Relaxed structures: Pnma Cr3C(010) on P63/mmc Ru(10-10)

2 cells of Cr3C(010) on 4 of Ru(10-10), with [100] along [1-21-3]; the film is strained by +4.5% and −4.9% in the plane and +0.3% along its normal. The learned potential PET-MAD placed the film on the substrate, for up to three pairs of terminations. DFT then relaxed up to 6 Å on each side of the interface, with the rest of the substrate held and the rest of the film rigid, and the same atoms of each slab alone.

The interface (16 C, 48 Cr and 40 Ru atoms), relaxed in r2SCAN+rVV10:
104
Lattice="2.6992 4.2669 0 -8.0975 4.2669 0 0 0 38.4" pbc="T T F"
Ru -5.397 3.196 7.58
Ru -2.698 3.196 7.58
Ru 0.001 3.196 7.58
Ru -5.397 7.463 7.58
Ru -1.348 1.063 8.242
Ru -6.746 5.33 8.242
Ru -4.047 5.33 8.242
Ru -1.348 5.33 8.242
Ru -4.05 3.199 9.765
Ru -1.35 3.199 9.765
Ru 1.349 3.199 9.765
Ru -4.05 7.466 9.765
Ru 0 1.065 10.535
Ru -5.399 5.332 10.535
Ru -2.699 5.332 10.535
Ru 0 5.331 10.535
Ru -5.399 3.2 12.12
Ru -2.7 3.2 12.12
Ru -0.001 3.2 12.12
Ru -5.399 7.466 12.12
Ru -1.346 1.063 12.89
Ru -6.749 5.342 12.891
Ru -4.051 5.329 12.881
Ru -1.349 5.334 12.893
Ru -4.052 7.474 14.434
Ru -4.048 3.2 14.475
Ru -1.361 3.195 14.458
Ru 1.345 3.192 14.481
Ru -0.006 1.052 15.209
Ru -5.383 5.344 15.196
Ru -2.706 5.335 15.168
Ru 0.003 5.316 15.184
Ru -5.404 3.189 16.729
Ru -2.717 3.242 16.796
Ru -0.001 3.164 16.79
Ru -5.418 7.487 16.816
Ru -1.464 1.084 17.544
Ru -6.666 5.3 17.523
Ru -1.31 5.352 17.464
Ru -4.092 5.367 17.575
Cr -4.562 2.945 19.024
Cr 1.297 2.906 19.034
Cr -2.524 4.47 19.238
Cr -0.082 0.738 19.321
Cr -4.176 7.425 19.646
Cr -0.895 2.921 19.727
Cr -5.132 5.119 19.79
Cr -0.149 5.406 19.816
C -1.237 1.442 21.124
Cr -3.298 3.36 21.1
C -5.342 3.563 21.055
Cr 1.378 3.73 21.133
C -1.421 4.341 21.111
Cr -2.677 5.856 21.088
Cr -7.246 5.494 21.226
C -5.442 6.501 21.162
Cr -0.794 2.942 22.33
Cr -4.824 5.05 22.345
Cr -0.215 5.465 22.309
Cr -4.248 7.58 22.328
Cr -4.6 2.843 23.139
Cr -2.436 4.607 23.136
Cr -0.562 0.722 23.163
Cr -6.471 6.737 23.17
C -0.017 2.204 24.39
Cr -2.115 2.459 24.391
Cr -0.011 4.168 24.388
C -4.066 4.337 24.39
Cr -6.164 4.593 24.391
C -1.205 5.715 24.392
Cr -4.06 6.301 24.388
C -5.254 7.849 24.392
Cr -0.55 0.729 25.659
Cr -4.598 2.862 25.659
Cr -2.414 4.595 25.652
Cr -6.463 6.728 25.652
Cr -0.74 2.91 26.413
Cr -4.789 5.043 26.413
Cr -0.23 5.439 26.415
Cr -4.279 7.572 26.415
C -1.261 1.409 27.668
Cr -3.243 3.358 27.712
C -5.309 3.542 27.668
Cr 1.426 3.734 27.724
C -1.45 4.328 27.656
Cr -7.291 5.492 27.712
Cr -2.622 5.867 27.724
C -5.499 6.461 27.656
Cr -0.8 2.924 28.9
Cr -4.849 5.058 28.9
Cr -0.196 5.422 28.905
Cr -4.245 7.556 28.905
Cr -0.528 0.696 29.8
Cr -4.577 2.829 29.8
Cr -2.438 4.544 29.846
Cr -6.486 6.678 29.846
C -0.131 2.294 30.781
Cr -2.107 2.495 30.833
Cr 0.066 4.194 30.825
C -4.18 4.428 30.781
Cr -6.156 4.628 30.833
C -1.097 5.681 30.782
Cr -3.983 6.327 30.825
C -5.146 7.814 30.782

The strained slab of Pnma Cr3C(010) alone (16 C and 48 Cr atoms), relaxed in r2SCAN+rVV10:
64
Lattice="2.6992 4.2669 0 -8.0975 4.2669 0 0 0 25.6" pbc="T T F"
Cr -0.932 0.626 6.932
Cr -4.982 2.762 6.931
Cr -2.448 4.283 6.977
Cr -6.496 6.415 6.977
Cr -0.685 2.898 7.591
Cr -4.733 5.031 7.591
Cr -0.32 5.525 7.646
Cr -4.369 7.658 7.647
Cr -3.269 3.325 8.803
Cr 1.384 3.733 8.832
Cr -7.319 5.46 8.803
Cr -2.664 5.866 8.831
C -1.3 1.43 8.891
C -5.347 3.562 8.892
C -1.456 4.303 8.903
C -5.506 6.436 8.903
Cr -0.779 2.904 10.11
Cr -4.827 5.037 10.11
Cr -0.244 5.417 10.103
Cr -4.293 7.55 10.102
Cr -0.552 0.678 10.91
Cr -4.601 2.811 10.91
Cr -2.444 4.559 10.917
Cr -6.493 6.692 10.917
C -0.022 2.163 12.159
Cr -2.12 2.418 12.16
Cr -0.016 4.127 12.157
C -4.071 4.296 12.159
Cr -6.169 4.552 12.16
C -1.21 5.674 12.161
Cr -4.065 6.26 12.157
C -5.259 7.808 12.161
Cr -0.555 0.688 13.428
Cr -4.603 2.821 13.428
Cr -2.419 4.554 13.422
Cr -6.468 6.687 13.422
Cr -0.745 2.869 14.182
Cr -4.794 5.003 14.182
Cr -0.235 5.398 14.184
Cr -4.284 7.532 14.184
C -1.266 1.368 15.437
C -5.314 3.501 15.437
C -1.455 4.287 15.425
C -5.503 6.42 15.425
Cr -3.248 3.317 15.481
Cr 1.422 3.693 15.494
Cr -7.296 5.451 15.481
Cr -2.627 5.826 15.494
Cr -0.805 2.883 16.669
Cr -4.854 5.017 16.669
Cr -0.201 5.381 16.674
Cr -4.25 7.515 16.674
Cr -0.533 0.655 17.569
Cr -4.581 2.788 17.569
Cr -2.442 4.503 17.615
Cr -6.491 6.637 17.615
C -0.136 2.253 18.55
Cr -2.112 2.454 18.602
Cr 0.061 4.152 18.594
C -4.185 4.387 18.55
Cr -6.161 4.587 18.602
C -1.102 5.64 18.551
Cr -3.988 6.286 18.594
C -5.151 7.773 18.551

The interface (16 C, 48 Cr and 40 Ru atoms), relaxed in r2SCAN+rVV10:
104
Lattice="2.6992 4.2669 0 -8.0975 4.2669 0 0 0 38.4" pbc="T T F"
Ru -5.397 3.196 7.446
Ru -2.698 3.196 7.446
Ru 0.001 3.196 7.446
Ru -5.397 7.463 7.446
Ru -1.348 1.063 8.108
Ru -6.746 5.33 8.108
Ru -4.047 5.33 8.108
Ru -1.348 5.33 8.108
Ru -4.05 3.199 9.632
Ru -1.35 3.199 9.632
Ru 1.349 3.199 9.632
Ru -4.05 7.466 9.632
Ru 0 1.065 10.401
Ru -5.399 5.332 10.401
Ru -2.699 5.332 10.401
Ru 0 5.331 10.401
Ru -5.399 3.2 11.986
Ru -2.7 3.2 11.986
Ru -0.001 3.2 11.986
Ru -5.399 7.466 11.986
Ru -6.747 5.338 12.737
Ru -1.353 5.332 12.746
Ru -1.344 1.065 12.754
Ru -4.05 5.327 12.754
Ru -1.358 3.193 14.329
Ru 1.355 3.199 14.342
Ru -4.044 7.463 14.308
Ru -4.054 3.208 14.353
Ru -5.43 5.337 15.045
Ru -0.032 5.339 15.028
Ru 0.033 1.063 15.079
Ru -2.683 5.331 15.062
Ru -5.403 3.187 16.635
Ru -2.701 3.204 16.65
Ru -5.382 7.46 16.648
Ru 0.005 3.192 16.656
Ru -1.367 1.043 17.224
Ru -4.109 5.349 17.3
Ru -1.231 5.336 17.438
Ru -6.674 5.348 17.517
Cr 1.469 3.514 18.909
Cr -0.463 2.048 19.041
Cr -4.699 3.794 19.047
Cr -2.725 5.632 19.111
Cr -2.762 2.201 19.55
Cr -5.135 6.244 19.748
Cr -0.926 4.099 20.008
Cr -7.089 4.416 19.998
C -2.972 4.045 20.261
C 0.946 4.991 20.289
C -3.304 7.088 20.294
C 1.067 2.065 20.363
Cr -4.679 4.009 21.392
Cr -2.431 5.678 21.441
Cr -0.599 1.873 21.469
Cr 1.581 3.58 21.453
Cr -2.277 3.47 22.118
Cr -0.142 5.252 22.115
Cr -6.265 5.605 22.147
Cr -4.186 7.333 22.134
Cr -0.33 0.552 23.429
C -1.602 2.067 23.437
Cr -4.429 2.668 23.399
Cr 0.209 3.088 23.431
C -5.661 4.19 23.433
C -1.728 4.942 23.425
Cr -3.825 5.188 23.409
C -5.807 7.109 23.43
Cr -2.283 3.484 24.685
Cr -0.099 5.216 24.678
Cr -6.332 5.617 24.685
Cr -4.147 7.35 24.678
Cr -0.614 1.794 25.441
Cr 1.575 3.532 25.439
Cr -4.663 3.927 25.441
Cr -2.474 5.665 25.439
C 1.034 2.065 26.719
Cr -3.011 2.242 26.698
Cr -0.907 3.959 26.691
C -3.014 4.199 26.719
Cr -7.06 4.375 26.698
C 0.882 4.949 26.707
Cr -4.955 6.093 26.691
C -3.167 7.082 26.707
Cr -0.616 1.803 27.96
Cr 1.567 3.539 27.973
Cr -4.665 3.936 27.96
Cr -2.482 5.673 27.973
Cr -2.292 3.447 28.734
Cr -6.34 5.581 28.734
Cr -0.121 5.175 28.766
Cr -4.17 7.309 28.766
C -1.52 2.039 29.957
C -5.568 4.173 29.957
C -1.824 4.988 29.952
C -5.873 7.122 29.952
Cr -0.376 0.502 30.078
Cr -4.425 2.635 30.078
Cr 0.218 3.027 30.067
Cr -3.831 5.16 30.067
Cr -2.378 3.422 30.998
Cr -0.097 5.09 30.957
Cr -6.427 5.555 30.998
Cr -4.146 7.223 30.957

The strained slab of Pnma Cr3C(010) alone (16 C and 48 Cr atoms), relaxed in r2SCAN+rVV10:
64
Lattice="2.6992 4.2669 0 -8.0975 4.2669 0 0 0 25.6" pbc="T T F"
Cr 1.591 3.573 6.784
Cr -2.458 5.707 6.784
Cr -0.579 1.814 6.857
Cr -4.627 3.948 6.857
Cr -3.055 2.225 7.756
Cr -0.913 3.965 7.769
Cr -7.104 4.359 7.756
Cr -4.962 6.098 7.769
C 1.134 2.014 7.921
C -2.915 4.148 7.921
C 0.814 4.952 7.888
C -3.235 7.085 7.888
Cr -0.59 1.8 9.115
Cr 1.611 3.554 9.131
Cr -4.639 3.934 9.115
Cr -2.438 5.688 9.131
Cr -2.261 3.481 9.878
Cr -0.076 5.213 9.885
Cr -6.31 5.614 9.878
Cr -4.125 7.347 9.885
Cr -0.355 0.524 11.161
C -1.589 2.068 11.162
Cr -4.404 2.658 11.161
Cr 0.224 3.055 11.152
C -5.638 4.201 11.162
C -1.723 4.952 11.151
Cr -3.825 5.188 11.152
C -5.772 7.085 11.151
Cr -2.271 3.485 12.424
Cr -0.086 5.217 12.418
Cr -6.32 5.618 12.424
Cr -4.135 7.351 12.418
Cr -0.602 1.795 13.18
Cr 1.587 3.533 13.178
Cr -4.651 3.928 13.18
Cr -2.461 5.666 13.178
Cr -2.999 2.243 14.438
Cr -0.894 3.96 14.431
Cr -7.048 4.376 14.438
C 0.894 4.95 14.446
Cr -4.943 6.093 14.431
C -3.155 7.083 14.446
C 1.047 2.066 14.459
C -3.002 4.199 14.459
Cr -0.604 1.804 15.7
Cr 1.579 3.54 15.713
Cr -4.652 3.937 15.7
Cr -2.469 5.674 15.713
Cr -2.279 3.448 16.473
Cr -0.109 5.176 16.505
Cr -6.328 5.582 16.473
Cr -4.157 7.31 16.505
C -1.507 2.04 17.696
C -5.556 4.174 17.696
C -1.812 4.989 17.692
C -5.86 7.123 17.692
Cr -0.364 0.503 17.818
Cr -4.412 2.636 17.818
Cr 0.23 3.028 17.806
Cr -3.819 5.161 17.806
Cr -2.366 3.423 18.737
Cr -0.085 5.091 18.697
Cr -6.415 5.556 18.737
Cr -4.133 7.224 18.697

The interface (16 C, 48 Cr and 40 Ru atoms), relaxed in r2SCAN+rVV10:
104
Lattice="2.6992 4.2669 0 -8.0975 4.2669 0 0 0 38.4" pbc="T T F"
Ru -5.397 3.196 7.541
Ru -2.698 3.196 7.541
Ru 0.001 3.196 7.541
Ru -5.397 7.463 7.541
Ru -1.348 1.063 8.202
Ru -6.746 5.33 8.202
Ru -4.047 5.33 8.202
Ru -1.348 5.33 8.202
Ru -4.05 3.199 9.726
Ru -1.35 3.199 9.726
Ru 1.349 3.199 9.726
Ru -4.05 7.466 9.726
Ru 0 1.065 10.496
Ru -5.399 5.332 10.496
Ru -2.699 5.332 10.496
Ru 0 5.331 10.496
Ru -5.399 3.2 12.08
Ru -2.7 3.2 12.08
Ru -0.001 3.2 12.08
Ru -5.399 7.466 12.08
Ru -1.351 1.071 12.828
Ru -6.749 5.329 12.843
Ru -4.053 5.329 12.842
Ru -1.354 5.333 12.851
Ru -4.065 3.188 14.439
Ru -1.355 3.202 14.421
Ru 1.358 3.195 14.398
Ru -4.052 7.468 14.436
Ru -0.025 1.064 15.143
Ru -2.736 5.32 15.144
Ru -5.387 5.325 15.169
Ru 0.02 5.335 15.164
Ru -0.019 3.209 16.664
Ru -5.39 7.477 16.726
Ru -5.426 3.206 16.758
Ru -2.69 3.154 16.79
Ru -1.413 5.284 17.339
Ru -6.804 5.421 17.389
Ru -3.983 5.269 17.549
Ru -1.315 1.063 17.59
Cr -0.982 3.488 19.05
C -3.004 3.81 19.033
C -3.688 6.903 19.115
Cr -3.175 1.897 19.217
Cr -7.675 4.095 19.189
Cr -5.409 5.957 19.318
C 0.718 1.768 19.387
C 0.712 4.574 19.374
Cr -4.893 3.723 19.716
Cr -2.718 5.461 19.927
Cr -0.878 1.529 20.493
Cr 1.2 3.212 20.6
Cr -2.544 3.268 21.177
Cr -0.442 4.904 21.207
Cr -4.378 7.064 21.241
Cr -6.577 5.212 21.27
Cr -2.045 6.622 22.213
Cr -4.107 4.83 22.252
C -1.933 1.785 22.425
Cr -0.099 2.738 22.515
Cr 2.034 4.499 22.498
C -2.055 4.677 22.535
C -6.08 6.774 22.49
C -5.91 3.859 22.594
Cr -2.615 3.174 23.72
Cr -0.421 4.962 23.708
Cr -6.596 5.299 23.749
Cr -4.427 6.967 23.727
Cr -0.908 1.506 24.482
Cr 1.281 3.244 24.48
Cr -4.957 3.64 24.482
Cr -2.767 5.378 24.48
C 0.742 1.771 25.748
Cr -3.306 1.937 25.748
Cr -1.205 3.646 25.745
C -3.307 3.904 25.748
Cr -7.355 4.07 25.748
C 0.584 4.656 25.744
Cr -5.253 5.779 25.745
C -3.465 6.79 25.744
Cr -0.893 1.51 26.977
Cr 1.278 3.243 26.978
Cr -4.942 3.643 26.977
Cr -2.77 5.376 26.978
Cr -2.558 3.17 27.777
Cr -0.396 4.899 27.787
Cr -6.607 5.303 27.777
Cr -4.445 7.032 27.787
C -1.897 1.763 28.998
C -5.945 3.896 28.998
Cr 2.008 4.456 29.045
C -2.003 4.605 29.02
Cr -2.041 6.589 29.045
C -6.052 6.739 29.02
Cr -0.086 2.748 29.057
Cr -4.135 4.881 29.057
Cr -2.65 3.158 30.322
Cr -0.307 4.855 30.281
Cr -6.699 5.292 30.322
Cr -4.356 6.989 30.281
Cr -0.735 1.85 30.881
Cr 1.633 3.414 30.904
Cr -4.784 3.983 30.881
Cr -2.415 5.547 30.904

The strained slab of Pnma Cr3C(010) alone (16 C and 48 Cr atoms), relaxed in r2SCAN+rVV10:
64
Lattice="2.6992 4.2669 0 -8.0975 4.2669 0 0 0 25.6" pbc="T T F"
C 0.896 1.656 7.009
Cr -3.353 1.881 6.983
Cr -1.174 3.581 6.964
C -3.152 3.789 7.008
Cr -7.402 4.014 6.983
C 0.511 4.646 7.019
Cr -5.224 5.715 6.963
C -3.538 6.78 7.018
Cr -0.851 1.495 7.941
Cr -4.9 3.629 7.939
Cr 1.244 3.229 8.046
Cr -2.805 5.363 8.045
Cr -2.494 3.127 8.917
Cr -0.43 4.917 8.916
Cr -6.542 5.26 8.917
Cr -4.479 7.05 8.915
Cr -0.079 2.714 10.101
Cr 2.036 4.505 10.1
Cr -4.129 4.848 10.1
Cr -2.014 6.639 10.1
C -1.9 1.738 10.21
C -5.949 3.872 10.211
C -2.072 4.67 10.165
C -6.12 6.803 10.165
Cr -2.561 3.171 11.431
Cr -0.426 4.903 11.427
Cr -6.609 5.304 11.431
Cr -4.474 7.036 11.427
Cr -0.926 1.495 12.183
Cr 1.263 3.233 12.181
Cr -4.975 3.629 12.183
Cr -2.786 5.367 12.181
C 0.724 1.76 13.449
Cr -3.325 1.926 13.449
Cr -1.223 3.634 13.446
C -3.325 3.893 13.449
Cr -7.373 4.059 13.449
C 0.565 4.645 13.444
Cr -5.272 5.768 13.446
C -3.483 6.779 13.444
Cr -0.912 1.499 14.678
Cr 1.26 3.232 14.679
Cr -4.961 3.632 14.678
Cr -2.789 5.365 14.679
Cr -2.576 3.158 15.478
Cr -0.415 4.888 15.488
Cr -6.625 5.292 15.478
Cr -4.464 7.021 15.488
C -1.915 1.752 16.699
C -5.964 3.885 16.699
Cr 1.99 4.445 16.746
C -2.021 4.594 16.721
Cr -2.059 6.578 16.746
C -6.07 6.728 16.721
Cr -0.105 2.736 16.759
Cr -4.154 4.87 16.759
Cr -2.668 3.147 18.023
Cr -0.326 4.844 17.982
Cr -6.717 5.28 18.023
Cr -4.374 6.977 17.982
Cr -0.753 1.839 18.582
Cr 1.615 3.402 18.605
Cr -4.802 3.972 18.582
Cr -2.434 5.536 18.605
